Relaxed point defects in PbBi2S4 (P-6)

Each is one defect in a periodic cell, named by the atoms that it adds and removes. Nearby atoms may have rearranged, and its site needn't be the most stable one. Unless it was free, the lattice is the bulk crystal's, which may come from another functional.

One Bi vacancy (Bi53Pb27S108, net moment 1 μB), relaxed in r2SCAN+rVV10:
188
Lattice="0 0 -12.2416 10.6488 -18.4442 0 -21.2976 0 0" pbc="T T T"
Pb -10.635 -17.975 -12.219
S -5.221 -17.306 -12.236
S -8.799 -15.756 -12.239
S 7.014 -14.375 -12.213
Pb -11.434 -13.684 -12.179
Bi -7.394 -12.977 -12.223
S 5.927 -10.614 -12.179
S -6.739 -10.462 -12.235
Pb -10.486 -5.654 -12.224
S -8.033 -4.141 -12.24
Pb -3.386 -2.823 -12.22
S -11.392 -9.173 -11.482
Bi 6.306 -12.367 -10.261
Pb 3.547 -9.442 -10.341
S -12.14 -7.776 -10.254
Bi -14.911 -6.252 -10.296
S -4.914 -4.959 -10.259
S -16.812 -4.384 -10.252
S -11.041 -3.537 -10.295
S -14.553 -1.875 -10.269
Bi -3.186 -17.742 -10.196
Pb 0.782 -16.661 -10.204
Bi 7.176 -16.461 -10.194
Bi -7.139 -16.437 -10.203
S 3.754 -16.331 -10.222
S -11.557 -16.108 -10.179
S -1.875 -15.067 -10.171
S -5.438 -13.513 -10.231
S -9.26 -12.616 -10.213
S 3.175 -12.497 -10.214
Pb 0.201 -12.084 -10.246
Pb -4.164 -10.776 -10.241
Bi -8.742 -9.814 -10.187
S -1.422 -9.426 -10.238
S 1.648 -7.091 -10.234
Bi -3.068 -6.814 -10.211
Bi -0.008 -4.06 -10.234
Bi -8.515 -2.402 -10.201
S -1.551 -2.007 -10.226
S -5.784 -1.644 -10.198
S -18.82 -0.354 -10.229
S -12.441 -11.877 -10.056
S -8.306 -7.086 -10.141
S -6.716 -10.475 -8.389
S -13.462 -5.219 -8.29
Bi 4.363 -18.326 -8.153
S -1.402 -18.22 -8.169
S 7.446 -18.239 -8.191
S -5.207 -17.323 -8.179
S -8.798 -15.75 -8.159
S 0.941 -14.575 -8.171
Bi -3.496 -14.323 -8.167
Bi 3.475 -14.262 -8.173
Bi -7.436 -13.001 -8.165
S -2.47 -11.969 -8.189
S 1.497 -10.353 -8.191
Bi -0.035 -8.279 -8.222
S -4.297 -8.187 -8.178
S -16.49 -7.582 -8.179
Bi -6.379 -6.232 -8.157
Bi 3.045 -5.56 -8.178
S -1.709 -5.277 -8.163
S -8.146 -4.178 -8.184
S 1.473 -3.062 -8.197
Pb -3.375 -2.772 -8.198
Bi -12.699 -2.602 -8.166
S -8.857 -0.396 -8.167
Pb -10.765 -18.013 -8.129
Pb -11.479 -13.76 -8.136
S 5.747 -10.697 -8.147
Bi -12.88 -9.788 -8.053
Pb -10.246 -6.342 -8.142
Pb -17.28 -1.523 -8.141
S 6.989 -14.429 -8.046
S -10.199 -9.362 -7.986
Bi -3.171 -17.725 -6.161
Pb 0.248 -12.067 -6.164
S -12.498 -11.673 -6.182
Pb -3.974 -10.768 -6.157
S -1.421 -9.412 -6.153
Pb 3.523 -9.337 -6.172
S -8.147 -7.077 -6.206
S 1.638 -7.059 -6.162
Bi -14.918 -6.192 -6.23
S -16.961 -4.231 -6.178
Pb 0.778 -16.636 -6.149
Bi -7.122 -16.42 -6.133
Bi 7.172 -16.437 -6.115
S 3.733 -16.323 -6.122
S -11.555 -16.236 -6.066
S -1.896 -15.08 -6.146
S -5.479 -13.43 -6.112
S -9.2 -12.523 -6.111
S 3.221 -12.496 -6.129
Bi 6.254 -12.423 -6.07
Bi -8.398 -9.826 -6.092
S -12.795 -7.938 -6.072
Bi -3.076 -6.83 -6.115
S -4.979 -5.004 -6.073
Bi 0.003 -4.041 -6.119
S -11.087 -3.531 -6.136
Bi -8.527 -2.477 -6.133
S -1.54 -1.975 -6.099
S -14.502 -1.902 -6.119
S -5.796 -1.651 -6.133
S -18.828 -0.332 -6.118
S -10.172 -9.211 -4.202
S -13.638 -4.983 -4.155
Bi 4.319 -18.342 -4.087
Pb 10.281 -18.298 -4.068
S -1.413 -18.109 -4.095
S -5.225 -17.306 -4.098
S -8.705 -15.625 -4.092
S 0.947 -14.564 -4.082
S 7.013 -14.387 -4.124
Bi -3.483 -14.321 -4.09
Bi 3.489 -14.261 -4.069
S -2.466 -11.971 -4.096
S 1.486 -10.368 -4.107
Bi -0.05 -8.302 -4.084
S -4.297 -8.212 -4.107
S -16.463 -7.552 -4.147
Bi -6.495 -6.295 -4.062
Bi 3.094 -5.52 -4.105
S -1.706 -5.288 -4.091
S -8.163 -4.206 -4.103
S 1.467 -3.034 -4.085
Pb -3.394 -2.802 -4.07
Bi -12.703 -2.439 -4.142
Pb -17.213 -1.521 -4.076
S -8.88 -0.411 -4.091
S 7.42 -18.261 -3.991
Bi -7.469 -13.028 -4.024
S 5.764 -10.668 -4.011
Pb -11.419 -13.82 -3.911
Bi -12.777 -9.64 -3.906
Pb -10.941 -6.078 -3.944
S -6.853 -10.327 -3.652
Bi -3.205 -17.702 -2.062
Pb 0.766 -16.665 -2.053
S -11.551 -16.114 -2.055
S -1.844 -15.021 -2.075
Pb 0.269 -12.276 -2.078
S -12.397 -11.84 -2.051
S -1.448 -9.382 -2.061
Pb 3.545 -9.398 -2.13
S -12.417 -7.706 -2.118
S 1.647 -7.077 -2.093
Bi -3.081 -6.869 -2.066
Bi -14.774 -6.266 -2.085
S -16.867 -4.296 -2.072
Bi -8.528 -2.49 -2.087
S -14.577 -1.816 -2.079
S -5.844 -1.681 -2.059
Bi -7.112 -16.433 -2.042
Bi 7.175 -16.428 -2.005
S 3.762 -16.333 -2.049
S -5.437 -13.523 -2.032
S -9.263 -12.658 -2.024
S 3.183 -12.495 -2.04
Pb -4.124 -10.785 -2.018
Bi -8.762 -9.793 -1.997
S -8.285 -7.103 -1.97
S -5.022 -5.041 -2.019
Bi 0.012 -4.053 -2.043
S -11.061 -3.748 -2.048
S -1.539 -2.008 -2.045
S -18.813 -0.342 -2.047
Bi 6.35 -12.329 -1.935
S -16.501 -7.598 -0.094
Bi 3.078 -5.559 -0.084
Bi 4.334 -18.339 -0.012
S 7.436 -18.2 0
S -1.418 -18.13 -0.024
S 0.93 -14.576 -0.018
Bi -3.45 -14.337 -0.003
Bi 3.469 -14.262 0
S -2.457 -11.985 -0.001
S 1.497 -10.36 -0.032
Bi -0.042 -8.294 -0.019
S -4.287 -8.214 -0.015
Bi -6.43 -6.318 -0.028
S -1.714 -5.286 -0.033
S -13.572 -5.057 -0.012
S 1.494 -3.059 -0.003
Bi -12.772 -2.442 -0.015
Pb -17.152 -1.509 -0.033
S -8.878 -0.402 -0.009
